Relaxed crystal structures

WTe2 (P-3m1), relaxed in r2SCAN+rVV10:
{"group": "P-3m1", "cell": {"a": 3.542, "c": 28.714}, "sites": [["W", "2d", "1/3", "2/3", 0.8763], ["W", "2c", 0, 0, 0.3728], ["Te", "2d", "1/3", "2/3", 0.0611], ["Te", "2d", "1/3", "2/3", 0.1863], ["Te", "2d", "1/3", "2/3", 0.6897], ["Te", "2d", "1/3", "2/3", 0.5646]]}

Th2SiTe2 (P-3m1), relaxed in r2SCAN+rVV10:
{"group": "P-3m1", "cell": {"a": 4.385, "c": 10.483}, "sites": [["Si", "1a", 0, 0, 0], ["Th", "2d", "1/3", "2/3", 0.1666], ["Te", "2d", "1/3", "2/3", 0.6604]]}

Y2Te3 (P-3m1), relaxed in r2SCAN+rVV10:
{"group": "P-3m1", "cell": {"a": 4.372, "c": 10.601}, "sites": [["Te", "1a", 0, 0, 0], ["Y", "2d", "1/3", "2/3", 0.1884], ["Te", "2d", "1/3", "2/3", 0.6637]]}

CaY2Te4 (P-3m1), relaxed in r2SCAN+rVV10:
{"group": "P-3m1", "cell": {"a": 4.4, "c": 14.802}, "sites": [["Ca", "1a", 0, 0, 0], ["Te", "2d", "1/3", "2/3", 0.1258], ["Y", "2d", "1/3", "2/3", 0.74], ["Te", "2c", 0, 0, 0.3645]]}

CaY2Te4 (P-3m1), no spin, relaxed in r2SCAN+rVV10:
{"group": "P-3m1", "cell": {"a": 4.401, "c": 28.387}, "sites": [["Ca", "2d", "1/3", "2/3", 0.2512], ["Te", "2d", "1/3", "2/3", 0.6832], ["Y", "2c", 0, 0, 0.3867], ["Te", "2d", "1/3", "2/3", 0.4412], ["Te", "2c", 0, 0, 0.1856], ["Y", "2d", "1/3", "2/3", 0.8843], ["Te", "2d", "1/3", "2/3", 0.0612]]}

AlRhTe (P-3m1), no spin, relaxed in r2SCAN+rVV10:
{"group": "P-3m1", "cell": {"a": 3.879, "c": 10.124}, "sites": [["Rh", "2d", "1/3", "2/3", 0.0789], ["Al", "2d", "1/3", "2/3", 0.8219], ["Te", "2d", "1/3", "2/3", 0.342]]}

AlRhTe (P-3m1), no spin, relaxed in r2SCAN+rVV10:
{"group": "P-3m1", "cell": {"a": 4.242, "c": 8.659}, "sites": [["Al", "2d", "1/3", "2/3", 0.0901], ["Rh", "2d", "1/3", "2/3", 0.8109], ["Te", "2c", 0, 0, 0.2941]]}

Ca3Y2Th2Te10 (P-3m1), no spin, relaxed in r2SCAN+rVV10:
{"group": "P-3m1", "cell": {"a": 4.461, "c": 35.176}, "sites": [["Ca", "1a", 0, 0, 0], ["Te", "2d", "1/3", "2/3", 0.0523], ["Ca", "2d", "1/3", "2/3", 0.8954], ["Te", "2c", 0, 0, 0.157], ["Y", "2d", "1/3", "2/3", 0.2129], ["Te", "2d", "1/3", "2/3", 0.7441], ["Te", "2c", 0, 0, 0.3505], ["Th", "2d", "1/3", "2/3", 0.4012], ["Te", "2d", "1/3", "2/3", 0.5481]]}

Ca4Y2Th2Te11 (P-3m1), relaxed in r2SCAN+rVV10:
{"group": "P-3m1", "cell": {"a": 4.462, "c": 38.814}, "sites": [["Te", "1a", 0, 0, 0], ["Ca", "2d", "1/3", "2/3", 0.0474], ["Te", "2d", "1/3", "2/3", 0.9052], ["Ca", "2c", 0, 0, 0.1423], ["Te", "2d", "1/3", "2/3", 0.1897], ["Y", "2d", "1/3", "2/3", 0.7596], ["Te", "2c", 0, 0, 0.2794], ["Te", "2d", "1/3", "2/3", 0.3656], ["Th", "2c", 0, 0, 0.4115], ["Te", "2d", "1/3", "2/3", 0.5425]]}
